Relaxed point defects in Na5Hf4Au3O12 (Cmcm)

Each is one defect in a periodic cell, named by the atoms that it adds and removes. Nearby atoms may have rearranged, and its site needn't be the most stable one. Unless it was free, the lattice is the bulk crystal's, which may come from another functional.

One Na vacancy (Au18Hf24Na29O72, charge -1), loosely relaxed in r2SCAN:
143
Lattice="-9.7892 0 0 -4.8946 8.4959 0 0 0 -23.3296" pbc="T T T"
Na -5.002 2.711 -23.252
Na -8.276 2.824 -23.319
Na -6.44 5.652 -23.308
O -9.798 1.68 -21.782
O -3.061 2.039 -21.758
O -11.645 4.871 -21.78
O -6.766 2.088 -21.707
O -4.91 4.498 -21.748
O -7.947 4.869 -21.717
O -9.767 7.305 -21.725
O -12.929 7.67 -21.702
O -6.751 7.695 -21.744
Hf -8.149 0.958 -20.681
Hf -1.641 0.96 -20.664
Hf -3.265 3.809 -20.655
Hf -11.441 6.657 -20.705
Hf -6.545 3.805 -20.597
Hf -8.167 6.63 -20.624
Na -4.904 0.97 -20.433
Na -9.805 3.809 -20.383
Na -4.911 6.639 -20.35
O -9.799 0.296 -19.551
O -1.846 2.737 -19.559
O -12.831 5.564 -19.552
O -11.617 8.415 -19.562
O -7.975 2.734 -19.525
O -4.885 3.096 -19.536
O -6.73 5.586 -19.507
O -9.815 5.938 -19.538
O -7.959 8.418 -19.54
Au -9.795 0.232 -17.505
Au -8.004 2.766 -17.489
Au -1.78 2.784 -17.509
Au -4.897 3.032 -17.489
Au -12.876 5.591 -17.509
Au -6.67 5.613 -17.473
Au -9.799 5.869 -17.496
Au -11.564 8.45 -17.513
Au -7.999 8.435 -17.498
O -12.815 5.553 -15.451
O -11.633 8.387 -15.452
O -9.775 0.287 -15.443
O -7.918 2.725 -15.436
O -1.842 2.724 -15.448
O -4.885 3.117 -15.433
O -6.729 5.556 -15.424
O -9.773 5.951 -15.437
O -7.919 8.383 -15.444
Na -4.876 0.965 -14.724
Na -9.77 3.799 -14.725
Na -4.871 6.633 -14.723
Hf -11.413 6.626 -14.35
Hf -8.136 0.961 -14.346
Hf -1.624 0.962 -14.348
Hf -6.518 3.791 -14.332
Hf -3.242 3.794 -14.345
Hf -8.139 6.628 -14.338
O -9.777 1.673 -13.219
O -6.722 2.026 -13.224
O -3.042 2.029 -13.234
O -4.879 4.504 -13.211
O -11.618 4.865 -13.234
O -7.938 4.862 -13.224
O -9.779 7.34 -13.216
O -12.831 7.693 -13.235
O -6.721 7.696 -13.229
Na -9.782 0 -11.667
Na -11.286 2.83 -11.671
Na -8.267 2.824 -11.662
Na -4.881 2.827 -11.665
Na -9.775 5.663 -11.672
Na -6.392 5.664 -11.664
Na -3.372 5.667 -11.669
Na -11.289 8.495 -11.666
Na -8.266 8.493 -11.666
O -7.939 0.803 -10.1
O -1.828 0.799 -10.105
O -4.886 1.154 -10.117
O -6.725 3.631 -10.098
O -3.044 3.632 -10.113
O -9.776 3.99 -10.121
O -11.619 6.47 -10.107
O -7.937 6.465 -10.103
O -4.884 6.824 -10.115
Hf -6.521 1.868 -8.983
Hf -3.247 1.87 -8.996
Hf -11.417 4.704 -9.002
Hf -8.141 4.704 -8.989
Hf -13.035 7.535 -8.987
Hf -6.523 7.534 -8.986
Na -9.77 1.864 -8.606
Na -4.887 4.698 -8.613
Na -9.778 7.533 -8.606
O -6.745 0.112 -7.878
O -3.031 0.112 -7.89
O -4.88 2.547 -7.896
O -7.925 2.942 -7.885
O -1.839 2.941 -7.906
O -9.782 5.379 -7.9
O -12.821 5.767 -7.9
O -6.743 5.774 -7.883
O -4.884 8.208 -7.89
Au -1.78 2.897 -5.86
Au -3.111 0.045 -5.834
Au -6.676 0.064 -5.82
Au -4.887 2.629 -5.836
Au -7.991 2.888 -5.824
Au -9.772 5.462 -5.843
Au -12.913 5.708 -5.846
Au -6.682 5.728 -5.825
Au -4.88 8.266 -5.829
O -6.724 0.079 -3.773
O -3.067 0.074 -3.788
O -4.918 2.556 -3.795
O -7.939 2.926 -3.778
O -1.836 2.908 -3.827
O -9.779 5.398 -3.796
O -12.873 5.756 -3.807
O -6.742 5.758 -3.776
O -4.904 8.198 -3.782
Na -9.806 1.854 -2.978
Na -4.913 4.681 -2.95
Na -9.8 7.523 -2.897
Hf -3.272 1.865 -2.705
Hf -11.44 4.688 -2.735
Hf -8.159 4.686 -2.678
Hf -13.044 7.535 -2.652
Hf -6.536 7.532 -2.668
Hf -6.545 1.834 -2.631
O -8.031 0.823 -1.628
O -1.855 0.797 -1.588
O -4.872 1.187 -1.606
O -6.749 3.621 -1.554
O -3.052 3.626 -1.613
O -9.802 3.993 -1.585
O -11.659 6.406 -1.628
O -7.954 6.455 -1.573
O -4.902 6.811 -1.551
Na -9.895 5.776 -0.079
Na -11.334 2.843 -0.019
Na -3.384 5.661 -0.021
Na -14.621 8.492 -0.001
Na -8.391 8.493 -0.002

One Au vacancy (Au17Hf24Na30O72, charge -1), relaxed in r2SCAN:
143
Lattice="-9.7892 0 0 -4.8946 8.4959 0 0 0 -23.3296" pbc="T T T"
Na -6.416 0.056 -23.284
Na -3.372 0.056 -23.285
Na -4.894 2.836 -23.322
Na -11.297 2.851 -23.293
Na -8.28 2.85 -23.292
Na -9.789 5.665 -23.314
Na -6.402 5.704 -23.287
Na -3.386 5.702 -23.29
Na -4.894 8.487 -23.296
O -9.789 1.713 -21.815
O -6.721 2.031 -21.771
O -3.068 2.031 -21.773
O -4.895 4.499 -21.781
O -11.627 4.856 -21.778
O -7.949 4.858 -21.773
O -9.789 7.341 -21.775
O -12.831 7.687 -21.771
O -6.747 7.687 -21.774
Hf -6.532 3.766 -20.67
Hf -3.255 3.766 -20.673
Hf -11.431 6.622 -20.658
Hf -8.147 6.625 -20.657
Hf -8.202 0.937 -20.614
Hf -1.587 0.935 -20.616
Na -4.894 0.956 -20.353
Na -9.79 3.787 -20.301
Na -4.891 6.628 -19.966
O -9.789 0.303 -19.609
O -4.894 3.11 -19.554
O -9.789 5.941 -19.558
O -7.934 2.71 -19.544
O -1.858 2.707 -19.549
O -12.789 5.519 -19.542
O -6.781 5.524 -19.542
O -11.64 8.372 -19.542
O -7.936 8.372 -19.542
Au -8.004 2.726 -17.499
Au -1.804 2.723 -17.499
Au -4.902 3.04 -17.5
Au -12.794 5.53 -17.5
Au -6.758 5.543 -17.5
Au -9.791 5.874 -17.499
Au -11.574 8.426 -17.499
Au -7.99 8.417 -17.5
O -7.933 2.71 -15.455
O -12.785 5.517 -15.458
O -6.779 5.523 -15.458
O -11.638 8.373 -15.456
O -7.933 8.371 -15.457
O -9.787 0.305 -15.391
O -1.855 2.707 -15.449
O -4.893 3.11 -15.445
O -9.786 5.942 -15.44
Na -4.885 6.628 -15.046
Na -9.788 3.787 -14.695
Na -4.891 0.956 -14.644
Hf -8.2 0.937 -14.385
Hf -1.585 0.935 -14.383
Hf -6.531 3.766 -14.329
Hf -3.253 3.765 -14.326
Hf -11.429 6.622 -14.34
Hf -8.144 6.625 -14.341
O -9.787 1.712 -13.184
O -6.719 2.031 -13.228
O -3.067 2.03 -13.225
O -4.893 4.499 -13.217
O -11.626 4.856 -13.221
O -7.946 4.858 -13.225
O -9.787 7.341 -13.224
O -12.829 7.687 -13.228
O -6.744 7.686 -13.225
Na -6.414 0.054 -11.714
Na -3.372 0.055 -11.713
Na -11.297 2.85 -11.705
Na -8.28 2.849 -11.706
Na -4.894 2.836 -11.675
Na -9.787 5.664 -11.685
Na -6.402 5.704 -11.709
Na -3.385 5.703 -11.709
Na -4.892 8.486 -11.703
O -7.945 0.807 -10.088
O -1.843 0.807 -10.086
O -4.894 1.169 -10.103
O -6.737 3.637 -10.087
O -3.052 3.638 -10.088
O -9.789 4.003 -10.106
O -11.632 6.471 -10.09
O -7.946 6.471 -10.091
O -4.894 6.834 -10.108
Hf -6.533 1.876 -8.988
Hf -3.257 1.878 -8.988
Hf -11.427 4.708 -8.992
Hf -8.152 4.709 -8.992
Hf -13.045 7.542 -8.991
Hf -6.534 7.541 -8.991
Na -9.791 1.872 -8.684
Na -4.896 4.705 -8.679
Na -9.791 7.538 -8.681
O -6.741 0.11 -7.882
O -3.052 0.108 -7.885
O -4.895 2.563 -7.887
O -7.948 2.94 -7.885
O -1.844 2.943 -7.883
O -9.789 5.397 -7.888
O -12.84 5.773 -7.886
O -6.742 5.775 -7.883
O -4.894 8.224 -7.888
Au -6.683 0.077 -5.834
Au -3.113 0.063 -5.834
Au -4.887 2.633 -5.834
Au -8.017 2.892 -5.834
Au -1.782 2.911 -5.834
Au -9.779 5.473 -5.834
Au -12.902 5.723 -5.834
Au -6.684 5.74 -5.834
Au -4.883 8.294 -5.834
O -6.741 0.11 -3.787
O -3.052 0.108 -3.784
O -4.894 2.563 -3.782
O -7.948 2.94 -3.783
O -1.844 2.942 -3.786
O -9.788 5.397 -3.781
O -12.84 5.772 -3.783
O -6.741 5.774 -3.786
O -4.894 8.224 -3.78
Na -9.791 1.871 -2.983
Na -4.896 4.704 -2.992
Na -9.791 7.538 -2.985
Hf -6.533 1.876 -2.681
Hf -3.256 1.877 -2.681
Hf -11.426 4.708 -2.677
Hf -8.151 4.709 -2.677
Hf -13.045 7.541 -2.677
Hf -6.534 7.54 -2.677
O -7.945 0.806 -1.58
O -1.843 0.806 -1.583
O -4.894 1.169 -1.566
O -6.736 3.636 -1.582
O -3.051 3.637 -1.58
O -9.788 4.003 -1.563
O -11.632 6.47 -1.579
O -7.945 6.47 -1.577
O -4.894 6.834 -1.561

One interstitial Na atom (Au18Hf24Na31O72, charge +1), loosely relaxed in r2SCAN:
145
Lattice="-9.7892 0 0 -4.8946 8.4959 0 0 0 -23.3296" pbc="T T T"
O -9.791 1.631 -21.814
O -6.758 2.038 -21.757
O -3.038 2.036 -21.753
O -4.896 4.494 -21.778
O -11.675 4.89 -21.784
O -7.91 4.89 -21.782
O -9.791 7.323 -21.771
O -12.844 7.7 -21.754
O -6.741 7.702 -21.756
Na -9.791 3.813 -21.163
Hf -8.151 0.954 -20.657
Hf -1.64 0.954 -20.656
Hf -6.524 3.798 -20.667
Hf -3.267 3.8 -20.666
Hf -11.439 6.631 -20.662
Hf -8.143 6.633 -20.663
Na -4.895 0.965 -20.282
Na -4.898 6.633 -20.236
O -7.967 2.744 -19.555
O -1.815 2.752 -19.562
O -4.896 3.115 -19.552
O -9.792 5.91 -19.563
O -9.791 0.306 -19.541
O -12.821 5.549 -19.536
O -6.76 5.55 -19.54
O -11.639 8.392 -19.546
O -7.938 8.391 -19.542
Na -9.781 3.804 -18.717
Au -9.801 0.246 -17.483
Au -7.778 2.626 -17.467
Au -2.014 2.646 -17.471
Au -4.905 3.08 -17.492
Au -12.872 5.574 -17.485
Au -6.707 5.589 -17.486
Au -9.807 6.134 -17.466
Au -11.61 8.418 -17.487
Au -7.956 8.4 -17.488
O -9.786 0.289 -15.435
O -7.889 2.688 -15.437
O -1.891 2.692 -15.437
O -4.892 3.116 -15.437
O -12.819 5.542 -15.443
O -6.753 5.543 -15.442
O -9.788 5.99 -15.433
O -11.646 8.376 -15.436
O -7.924 8.375 -15.44
Na -9.785 3.789 -14.764
Na -4.892 0.959 -14.702
Na -4.891 6.622 -14.72
Hf -8.148 0.951 -14.304
Hf -1.635 0.951 -14.306
Hf -6.527 3.786 -14.309
Hf -3.255 3.786 -14.31
Hf -11.426 6.617 -14.307
Hf -8.146 6.618 -14.31
O -9.786 1.668 -13.211
O -6.734 2.025 -13.211
O -3.048 2.024 -13.212
O -4.891 4.492 -13.209
O -11.625 4.852 -13.227
O -7.946 4.853 -13.228
O -9.786 7.326 -13.2
O -12.836 7.687 -13.22
O -6.737 7.688 -13.222
Na -9.784 0.004 -11.628
Na -11.287 2.818 -11.632
Na -8.279 2.817 -11.637
Na -4.89 2.827 -11.639
Na -6.396 5.643 -11.629
Na -3.382 5.64 -11.633
Na -9.782 5.66 -11.635
Na -11.289 8.477 -11.627
Na -8.28 8.476 -11.631
O -7.95 0.795 -10.095
O -1.836 0.796 -10.094
O -4.894 1.15 -10.108
O -6.733 3.631 -10.095
O -3.051 3.631 -10.096
O -9.787 3.985 -10.103
O -11.627 6.461 -10.092
O -7.947 6.46 -10.094
O -4.893 6.812 -10.104
Hf -6.532 1.867 -8.989
Hf -3.255 1.867 -8.99
Hf -11.425 4.698 -8.983
Hf -8.151 4.698 -8.983
Hf -13.045 7.529 -8.983
Hf -6.531 7.529 -8.983
Na -9.788 1.863 -8.628
Na -4.895 4.7 -8.633
Na -9.788 7.527 -8.629
O -6.745 0.105 -7.887
O -3.044 0.104 -7.889
O -4.893 2.551 -7.897
O -7.939 2.932 -7.887
O -1.851 2.934 -7.885
O -9.787 5.379 -7.887
O -12.832 5.766 -7.883
O -6.747 5.768 -7.88
O -4.893 8.21 -7.889
Au -4.885 2.605 -5.852
Au -3.097 0.043 -5.846
Au -6.702 0.061 -5.845
Au -8.004 2.871 -5.843
Au -1.794 2.888 -5.843
Au -9.777 5.425 -5.838
Au -12.894 5.701 -5.837
Au -6.695 5.718 -5.837
Au -4.884 8.257 -5.841
O -6.76 0.076 -3.797
O -3.04 0.073 -3.795
O -4.898 2.515 -3.801
O -7.943 2.909 -3.791
O -1.855 2.91 -3.793
O -9.792 5.33 -3.785
O -12.832 5.738 -3.784
O -6.755 5.74 -3.786
O -4.898 8.167 -3.789
Na -9.792 1.822 -3.121
Na -4.897 4.659 -3.072
Na -9.795 7.49 -3.131
Hf -6.529 1.834 -2.712
Hf -3.268 1.833 -2.712
Hf -11.432 4.664 -2.69
Hf -8.153 4.666 -2.69
Hf -13.051 7.499 -2.692
Hf -6.535 7.499 -2.694
O -7.953 0.773 -1.581
O -1.843 0.773 -1.582
O -4.898 1.129 -1.573
O -6.727 3.598 -1.589
O -3.067 3.597 -1.588
O -11.626 6.441 -1.579
O -7.958 6.441 -1.578
O -4.898 6.786 -1.565
O -9.792 3.964 -1.547
Na -9.794 5.802 -0.174
Na -8.247 2.671 -0.14
Na -1.551 2.672 -0.136
Na -4.898 2.844 -0.058
Na -6.406 5.62 -0.047
Na -3.393 5.618 -0.049
Na -4.897 8.436 -0.015
Na -11.309 8.469 -0.034
Na -8.276 8.466 -0.04

One interstitial Au atom (Au19Hf24Na30O72, charge +1), loosely relaxed in r2SCAN:
145
Lattice="-9.7892 0 0 -4.8946 8.4959 0 0 0 -23.3296" pbc="T T T"
O -9.785 1.684 -21.78
O -6.735 2.02 -21.803
O -3.048 2.018 -21.797
O -4.892 4.488 -21.796
O -11.608 4.839 -21.762
O -7.965 4.837 -21.759
O -9.785 7.325 -21.81
O -12.837 7.685 -21.781
O -6.734 7.683 -21.785
Hf -8.144 0.944 -20.705
Hf -1.636 0.944 -20.701
Hf -6.521 3.779 -20.704
Hf -3.259 3.782 -20.701
Hf -11.429 6.617 -20.703
Hf -8.143 6.617 -20.701
Na -9.785 3.784 -20.399
Na -4.884 0.949 -20.329
Na -4.893 6.618 -20.287
O -9.782 0.296 -19.564
O -4.891 3.119 -19.558
O -12.813 5.534 -19.558
O -6.763 5.528 -19.56
O -11.652 8.368 -19.553
O -7.896 8.356 -19.552
O -7.816 2.641 -19.542
O -1.953 2.655 -19.548
O -9.792 6.064 -19.55
Au -9.79 0.231 -17.506
Au -7.627 2.513 -17.506
Au -2.176 2.563 -17.507
Au -4.904 3.08 -17.507
Au -9.754 3.792 -17.523
Au -12.876 5.567 -17.507
Au -6.711 5.566 -17.507
Au -9.84 6.31 -17.508
Au -11.596 8.407 -17.505
Au -7.895 8.366 -17.507
O -7.823 2.638 -15.47
O -1.952 2.652 -15.465
O -4.893 3.113 -15.455
O -12.816 5.529 -15.455
O -6.764 5.524 -15.453
O -9.794 6.057 -15.466
O -11.653 8.365 -15.458
O -7.9 8.352 -15.462
O -9.784 0.291 -15.449
Na -4.888 0.945 -14.664
Na -4.896 6.614 -14.71
Na -9.788 3.781 -14.635
Hf -8.147 0.939 -14.307
Hf -1.638 0.939 -14.312
Hf -6.524 3.774 -14.309
Hf -3.261 3.776 -14.311
Hf -11.431 6.612 -14.311
Hf -8.146 6.613 -14.313
O -11.612 4.835 -13.25
O -7.967 4.833 -13.254
O -9.788 1.674 -13.23
O -6.738 2.014 -13.211
O -3.052 2.011 -13.219
O -4.895 4.484 -13.218
O -9.788 7.32 -13.204
O -12.842 7.678 -13.233
O -6.736 7.677 -13.229
Na -0.006 0.011 -11.623
Na -11.301 2.799 -11.621
Na -8.285 2.801 -11.622
Na -4.899 2.834 -11.621
Na -6.409 5.633 -11.628
Na -3.389 5.633 -11.627
Na -9.793 5.675 -11.619
Na -11.293 8.472 -11.625
Na -8.29 8.471 -11.627
O -7.958 0.795 -10.105
O -1.846 0.796 -10.102
O -4.903 1.146 -10.106
O -6.739 3.629 -10.099
O -3.065 3.628 -10.104
O -9.798 3.979 -10.111
O -11.637 6.46 -10.103
O -7.956 6.458 -10.107
O -4.903 6.81 -10.115
Hf -6.543 1.863 -8.984
Hf -3.267 1.864 -8.984
Hf -11.437 4.694 -8.986
Hf -8.163 4.695 -8.986
Hf -13.057 7.527 -8.986
Hf -6.543 7.526 -8.986
Na -9.807 1.858 -8.593
Na -4.913 4.694 -8.595
Na -9.807 7.525 -8.594
O -6.764 0.105 -7.886
O -3.05 0.102 -7.891
O -4.904 2.54 -7.892
O -7.948 2.933 -7.891
O -1.867 2.937 -7.887
O -9.799 5.373 -7.894
O -12.84 5.765 -7.891
O -6.764 5.769 -7.886
O -4.904 8.2 -7.893
Au -6.7 0.076 -5.841
Au -3.1 0.061 -5.842
Au -4.885 2.612 -5.841
Au -8.001 2.889 -5.842
Au -1.797 2.905 -5.841
Au -9.779 5.445 -5.843
Au -12.888 5.719 -5.842
Au -6.701 5.738 -5.841
Au -4.887 8.272 -5.841
O -6.744 0.109 -3.795
O -3.032 0.109 -3.793
O -4.887 2.547 -3.79
O -7.929 2.94 -3.794
O -1.846 2.941 -3.796
O -9.781 5.38 -3.791
O -12.822 5.772 -3.793
O -6.744 5.774 -3.794
O -4.887 8.208 -3.789
Na -9.779 1.865 -3.08
Na -4.887 4.7 -3.081
Na -9.781 7.531 -3.081
Hf -6.526 1.869 -2.699
Hf -3.249 1.87 -2.699
Hf -11.419 4.701 -2.699
Hf -8.145 4.702 -2.698
Hf -13.04 7.533 -2.697
Hf -6.525 7.533 -2.696
O -7.945 0.802 -1.579
O -1.83 0.802 -1.58
O -4.887 1.152 -1.576
O -6.724 3.634 -1.583
O -3.05 3.635 -1.581
O -9.782 3.987 -1.573
O -11.621 6.465 -1.58
O -7.943 6.465 -1.577
O -4.887 6.818 -1.565
Na -9.784 0.02 -0.055
Na -11.294 2.81 -0.056
Na -8.274 2.808 -0.061
Na -4.888 2.836 -0.057
Na -3.377 5.634 -0.056
Na -9.785 5.688 -0.07
Na -11.286 8.48 -0.053
Na -8.281 8.478 -0.055
Na -6.399 5.641 -0.05

O in place of one Na atom (Au18Hf24Na29O73, charge -1), loosely relaxed in r2SCAN:
144
Lattice="-9.7892 0 0 -4.8946 8.4959 0 0 0 -23.3296" pbc="T T T"
Na -4.982 2.741 -23.289
Na -6.407 5.707 -23.294
O -12.205 8.051 -22.178
O -9.757 1.68 -21.819
O -3.027 2.049 -21.772
O -4.874 4.494 -21.754
O -11.623 4.9 -21.812
O -6.713 2.158 -21.731
O -7.904 4.883 -21.719
O -9.673 7.311 -21.739
O -6.729 7.719 -21.747
O -13.378 7.403 -21.543
Hf -8.105 0.999 -20.734
Hf -1.605 0.977 -20.672
Hf -3.226 3.816 -20.671
Hf -11.371 6.656 -20.734
Hf -6.494 3.823 -20.619
Hf -8.115 6.646 -20.639
Na -4.875 0.975 -20.412
Na -9.754 3.824 -20.354
Na -4.867 6.646 -19.886
O -1.809 2.75 -19.567
O -9.802 5.964 -19.56
O -11.647 8.387 -19.599
O -9.766 0.386 -19.526
O -7.926 2.704 -19.549
O -4.842 3.116 -19.537
O -12.725 5.524 -19.521
O -6.75 5.559 -19.471
O -7.905 8.427 -19.535
Au -9.784 0.287 -17.493
Au -7.966 2.748 -17.51
Au -1.759 2.787 -17.517
Au -4.869 3.04 -17.495
Au -12.809 5.554 -17.491
Au -9.797 5.893 -17.513
Au -11.594 8.425 -17.538
Au -7.967 8.439 -17.497
Au -6.69 5.596 -17.445
O -7.905 2.727 -15.45
O -1.834 2.726 -15.451
O -11.63 8.386 -15.47
O -9.771 0.288 -15.437
O -4.876 3.119 -15.436
O -12.81 5.554 -15.442
O -6.719 5.56 -15.408
O -9.763 5.957 -15.448
O -7.914 8.386 -15.444
Na -4.874 0.965 -14.735
Na -9.765 3.801 -14.735
Na -4.869 6.635 -14.722
Hf -8.129 0.964 -14.353
Hf -11.406 6.629 -14.356
Hf -1.618 0.965 -14.346
Hf -6.51 3.791 -14.331
Hf -3.234 3.794 -14.344
Hf -8.133 6.631 -14.335
O -9.767 1.68 -13.228
O -6.714 2.024 -13.233
O -3.033 2.032 -13.238
O -4.871 4.505 -13.217
O -11.606 4.867 -13.241
O -7.937 4.86 -13.229
O -9.774 7.345 -13.225
O -12.822 7.696 -13.247
O -6.718 7.701 -13.23
Na -9.775 0.007 -11.673
Na -6.391 0.003 -11.671
Na -3.371 0.006 -11.669
Na -11.282 2.835 -11.671
Na -8.263 2.833 -11.667
Na -4.872 2.829 -11.672
Na -9.771 5.665 -11.679
Na -6.39 5.667 -11.666
Na -3.366 5.678 -11.677
O -7.938 0.808 -10.109
O -1.829 0.806 -10.11
O -4.885 1.158 -10.122
O -6.721 3.64 -10.105
O -3.045 3.638 -10.119
O -9.775 3.995 -10.128
O -11.615 6.477 -10.113
O -7.937 6.471 -10.109
O -4.884 6.827 -10.124
Hf -6.522 1.875 -8.994
Hf -3.247 1.875 -9.002
Hf -11.416 4.708 -9.009
Hf -8.141 4.709 -8.997
Hf -13.035 7.54 -8.998
Hf -6.523 7.539 -8.997
Na -4.889 4.704 -8.672
Na -9.781 7.536 -8.659
Na -9.771 1.867 -8.648
O -6.738 0.113 -7.894
O -3.038 0.112 -7.906
O -4.882 2.561 -7.913
O -7.931 2.944 -7.904
O -1.832 2.941 -7.92
O -9.782 5.391 -7.912
O -12.83 5.768 -7.918
O -6.734 5.776 -7.9
O -4.884 8.219 -7.908
Au -4.888 2.635 -5.855
Au -1.778 2.897 -5.873
Au -9.775 5.471 -5.854
Au -12.919 5.71 -5.866
Au -3.12 0.05 -5.85
Au -6.675 0.071 -5.835
Au -7.991 2.895 -5.847
Au -6.683 5.734 -5.843
Au -4.883 8.276 -5.85
O -6.729 0.086 -3.793
O -3.07 0.078 -3.808
O -4.921 2.56 -3.821
O -7.934 2.941 -3.808
O -1.845 2.918 -3.843
O -9.784 5.401 -3.811
O -12.878 5.759 -3.833
O -6.749 5.762 -3.801
O -4.908 8.188 -3.812
Na -9.798 1.854 -3.047
Na -4.917 4.683 -2.992
Na -9.807 7.527 -2.924
Hf -11.446 4.695 -2.755
Hf -6.548 1.84 -2.654
Hf -3.278 1.868 -2.73
Hf -8.16 4.692 -2.692
Hf -13.045 7.538 -2.671
Hf -6.542 7.531 -2.693
O -8.055 0.842 -1.682
O -11.662 6.404 -1.652
O -1.858 0.8 -1.608
O -4.873 1.19 -1.622
O -6.746 3.63 -1.583
O -3.055 3.625 -1.632
O -9.806 4.001 -1.595
O -7.957 6.46 -1.587
O -4.907 6.816 -1.573
Na -11.31 2.842 -0.052
Na -9.895 5.815 -0.109
Na -9.769 0.014 -0.044
Na -3.489 0.021 -0.002
Na -8.255 2.846 -0.006
Na -3.401 5.654 -0.04

O in place of one Na atom (Au18Hf24Na29O73, charge -3), loosely relaxed in r2SCAN:
144
Lattice="-9.7892 0 0 -4.8946 8.4959 0 0 0 -23.3296" pbc="T T T"
Na -11.27 2.861 -23.289
Na -8.308 2.859 -23.297
Na -9.784 5.592 -23.211
Na -3.504 6.063 -23.085
Na -6.231 6.115 -23.048
O -6.737 1.984 -21.879
O -3.056 1.988 -21.876
O -12.36 7.685 -21.893
O -7.243 7.7 -21.891
O -4.896 4.45 -21.781
O -11.67 4.814 -21.778
O -7.91 4.817 -21.78
O -9.789 2.052 -21.699
O -9.795 7.198 -21.69
O -4.904 8.064 -21.552
Hf -8.312 0.776 -20.889
Hf -1.488 0.776 -20.886
Hf -6.549 3.67 -20.735
Hf -3.244 3.671 -20.73
Hf -11.412 6.545 -20.623
Hf -8.174 6.544 -20.625
Na -4.895 0.846 -20.304
Na -9.789 3.67 -20.107
Na -4.892 6.636 -19.765
O -7.859 2.596 -19.573
O -1.929 2.599 -19.573
O -4.898 3.017 -19.582
O -12.829 5.42 -19.514
O -6.749 5.424 -19.52
O -9.793 5.858 -19.457
O -11.761 8.296 -19.524
O -7.817 8.289 -19.518
O -9.791 0.446 -19.367
Au -7.898 2.66 -17.546
Au -1.892 2.678 -17.544
Au -4.91 3.046 -17.539
Au -12.824 5.475 -17.49
Au -6.751 5.49 -17.494
Au -7.882 8.332 -17.503
Au -11.692 8.351 -17.506
Au -9.804 0.377 -17.395
Au -9.8 5.883 -17.445
O -7.88 2.666 -15.443
O -1.908 2.67 -15.438
O -4.895 3.153 -15.446
O -12.781 5.515 -15.425
O -6.795 5.518 -15.424
O -9.79 5.966 -15.39
O -11.689 8.344 -15.419
O -7.886 8.34 -15.421
O -9.791 0.289 -15.339
Na -4.891 0.949 -15.112
Na -9.788 3.756 -15.072
Na -4.893 6.595 -15.021
Hf -8.145 0.951 -14.299
Hf -1.645 0.95 -14.297
Hf -6.533 3.772 -14.333
Hf -3.257 3.774 -14.33
Hf -11.429 6.614 -14.304
Hf -8.149 6.613 -14.304
O -9.79 1.682 -13.162
O -6.734 2.027 -13.182
O -3.058 2.028 -13.182
O -4.896 4.495 -13.202
O -11.64 4.846 -13.189
O -7.94 4.845 -13.192
O -9.79 7.321 -13.17
O -12.837 7.682 -13.174
O -6.745 7.682 -13.17
Na -6.389 0.024 -11.698
Na -3.405 0.022 -11.692
Na -4.896 2.796 -11.72
Na -11.285 2.874 -11.704
Na -8.294 2.875 -11.705
Na -9.79 5.618 -11.701
Na -6.394 5.687 -11.699
Na -3.397 5.685 -11.697
Na -4.895 8.462 -11.694
O -7.956 0.807 -10.118
O -1.834 0.807 -10.117
O -4.895 1.158 -10.142
O -6.737 3.648 -10.116
O -3.053 3.649 -10.116
O -9.789 3.993 -10.12
O -11.628 6.472 -10.108
O -7.951 6.473 -10.109
O -4.895 6.817 -10.121
Hf -6.537 1.879 -9.025
Hf -3.253 1.88 -9.024
Hf -11.428 4.712 -9
Hf -8.152 4.713 -9.001
Hf -13.046 7.542 -9.005
Hf -6.533 7.542 -9.005
Na -9.79 1.873 -8.708
Na -4.896 4.714 -8.709
Na -9.791 7.539 -8.713
O -4.895 2.576 -7.953
O -6.732 0.114 -7.931
O -3.06 0.112 -7.932
O -7.948 2.936 -7.925
O -1.843 2.937 -7.923
O -9.789 5.405 -7.916
O -12.842 5.774 -7.91
O -6.738 5.776 -7.909
O -4.894 8.231 -7.916
Au -6.67 0.082 -5.876
Au -3.123 0.067 -5.876
Au -4.881 2.681 -5.9
Au -8.04 2.909 -5.866
Au -1.752 2.928 -5.866
Au -9.779 5.496 -5.847
Au -12.904 5.744 -5.845
Au -6.684 5.76 -5.846
Au -4.885 8.337 -5.847
O -6.734 0.122 -3.852
O -4.893 2.64 -3.871
O -3.055 0.123 -3.849
O -7.99 2.987 -3.834
O -1.801 2.987 -3.835
O -9.788 5.429 -3.807
O -12.834 5.816 -3.81
O -6.746 5.82 -3.813
O -4.893 8.287 -3.806
Na -4.896 4.762 -2.962
Na -9.79 7.562 -3.019
Na -9.789 1.902 -2.888
Hf -6.537 1.92 -2.765
Hf -3.251 1.922 -2.764
Hf -11.432 4.758 -2.666
Hf -8.143 4.76 -2.663
Hf -13.06 7.589 -2.645
Hf -6.516 7.588 -2.643
O -7.888 0.863 -1.671
O -1.898 0.864 -1.672
O -4.894 1.221 -1.664
O -6.736 3.655 -1.662
O -3.051 3.658 -1.657
O -9.788 4.046 -1.583
O -11.629 6.514 -1.611
O -7.945 6.516 -1.609
O -4.892 6.826 -1.639
Na -3.486 0.146 -0.059
Na -4.899 2.915 -0.065
Na -6.309 0.134 -0.049
